Relaxed structures: Hg0.0625Cd0.375Mg0.5625S/Cd0.4375Mg0.5625S0.875Te0.125 on Cd0.4375Mg0.5625S(001)

Each layer is strained to the substrate's lattice, and an alloy is one quasirandom cell.

Bulk Hg0.0625Cd0.375Mg0.5625S, strained in its (001) plane (6 Cd, 1 Hg, 9 Mg and 16 S atoms), relaxed in r2SCAN+rVV10:
32
Lattice="8.119 0 0 0 8.119 0 0 0 11.4905" pbc="T T T"
Mg 0.002 4.062 0.695
Mg 4.028 4.061 0.693
Hg 0.034 8.091 0.674
Mg 4.055 8.101 0.67
S 6.072 4.054 2.035
S 2.021 4.13 2.096
S 6.025 8.116 2.096
S 2.122 8.069 2.158
Cd 6.06 2.044 3.582
Cd 2.062 2.057 3.566
Mg 2.046 6.087 3.57
Cd 6.045 6.066 3.587
S 0.005 2.03 5.039
S 0.051 6.088 4.964
S 4.059 2.042 5.145
S 3.983 6.094 5.076
Cd 0.03 4.084 6.518
Mg 4.054 4.088 6.483
Cd 0.025 8.093 6.514
Mg 4.055 8.111 6.486
S 6.029 4.134 7.906
S 6.033 8.056 7.922
S 2.111 4.067 7.969
S 2.103 8.108 7.977
Mg 2.047 2.03 9.326
Cd 6.047 2.042 9.346
Mg 2.064 6.086 9.364
Mg 6.061 6.089 9.369
S 0.053 2.098 10.733
S 0.004 5.997 10.681
S 3.979 2.026 10.826
S 4.061 6.079 10.783

Bulk Cd0.4375Mg0.5625S0.875Te0.125, strained in its (001) plane (7 Cd, 9 Mg, 14 S and 2 Te atoms), relaxed in r2SCAN+rVV10:
32
Lattice="8.119 0 0 0 8.119 0 0 0 11.9062" pbc="T T T"
Cd 3.975 0.008 0.55
Cd 0.121 8.11 0.597
Mg 4.076 4.057 0.707
Cd 8.088 4.074 0.783
S 2.113 4.088 2.175
S 2.068 8.113 2.225
Te 6.085 0.041 2.301
S 5.988 4.021 2.251
Mg 2.216 6.09 3.586
Cd 2.062 2.055 3.748
Mg 5.878 5.911 3.761
Mg 6.085 2.217 3.911
Te 0.032 6.001 5.205
S 4.094 2.061 5.323
S 8.108 2.096 5.263
S 4.005 6.076 5.285
Mg 4.063 0.004 6.692
Mg 4.062 4.073 6.727
Cd 8.067 0.094 6.832
Mg 8.101 3.889 6.888
S 2.061 4.037 8.106
S 2.108 0.025 8.174
S 6.048 4.032 8.216
S 5.97 0.011 8.277
Cd 2.053 6.058 9.62
Mg 6.086 6.068 9.621
Mg 6.069 2.034 9.662
Cd 2.066 2.067 9.671
S 4.118 2.137 11.12
S 8.079 2.081 11.073
S 4.117 5.992 11.1
S 8.081 6.044 11.05

A superlattice of the two layers (20 Cd, 2 Hg, 26 Mg, 44 S and 4 Te atoms), relaxed in r2SCAN:
96
Lattice="8.119 0 0 0 8.119 0 0 0 35.0879" pbc="T T T"
Mg 4.047 0.002 0.609
Hg 0.016 0.032 0.73
Mg 4.004 4.082 0.691
Mg 0.035 3.88 0.926
S 5.965 0.018 2.111
S 6.022 4.039 2.085
S 2.083 4.098 2.196
S 2.161 8.085 2.166
Cd 2.104 2.017 3.646
Cd 6.011 2.032 3.635
Mg 2.063 6.106 3.585
Cd 6.033 6.086 3.598
S 8.114 2.027 5.046
S 0.057 6.095 4.954
S 3.976 6.091 5.104
S 4.062 2.028 5.243
Cd 0.026 4.091 6.515
Mg 4.039 4.098 6.51
Cd 0.019 8.089 6.521
Mg 4.039 8.081 6.521
S 6.023 4.141 7.905
S 6.026 8.049 7.921
S 2.101 4.065 7.979
S 2.092 8.11 7.99
Mg 2.057 2.031 9.328
Cd 6.043 2.039 9.334
Mg 2.065 6.085 9.346
Mg 6.058 6.091 9.351
S 0.002 6.007 10.635
S 0.058 2.095 10.708
S 3.981 2.024 10.822
S 4.063 6.102 10.754
Mg 0.003 4.077 12.115
Mg 4.051 4.083 12.126
Hg 0.036 8.083 12.138
Mg 4.046 8.103 12.154
S 6.093 4.066 13.452
S 2.02 4.159 13.468
S 2.118 8.051 13.642
S 6.023 8.112 13.57
Cd 2.025 2.109 14.941
Cd 6.098 2.066 15.017
Mg 2.038 6.035 15.007
Cd 6.071 6.051 15.043
S 0.075 6.028 16.436
S 0.032 2.09 16.495
S 4.032 2.151 16.477
S 3.973 5.965 16.481
Cd 3.942 0.011 17.805
Cd 0.152 8.098 17.886
Mg 4.049 4.042 17.995
Cd 0.003 4.084 18.093
Te 6.073 0.041 19.531
S 5.983 4.022 19.496
S 2.132 4.095 19.495
S 2.078 8.114 19.534
Mg 2.232 6.1 20.873
Cd 2.063 2.054 21.039
Mg 5.881 5.908 20.995
Mg 6.079 2.222 21.146
Te 0.024 6.005 22.443
S 8.085 2.113 22.511
S 4.031 6.076 22.536
S 4.117 2.058 22.577
Mg 4.092 0.003 23.925
Mg 4.078 4.07 23.957
Cd 8.06 0.1 24.06
Mg 8.094 3.904 24.128
S 2.068 4.037 25.309
S 2.122 0.022 25.374
S 6.047 4.042 25.441
S 5.971 0.014 25.514
Cd 2.055 6.059 26.82
Mg 6.067 6.067 26.837
Mg 6.054 2.048 26.867
Cd 2.065 2.061 26.867
S 8.07 6.048 28.234
S 4.117 2.136 28.317
S 8.068 2.078 28.254
S 4.116 5.985 28.307
Cd 3.996 0.008 29.652
Cd 0.1 8.111 29.688
Mg 4.08 4.047 29.8
Cd 8.08 4.075 29.859
S 2.114 4.099 31.23
S 2.062 0 31.294
S 5.985 4.012 31.334
Te 6.091 0.053 31.427
Mg 2.228 6.096 32.622
Cd 2.055 2.069 32.797
Mg 5.876 5.893 32.835
Mg 6.082 2.244 33.022
Te 0.056 5.921 34.24
S 0.01 2.141 34.332
S 3.99 6.068 34.322
S 4.066 2.079 34.384
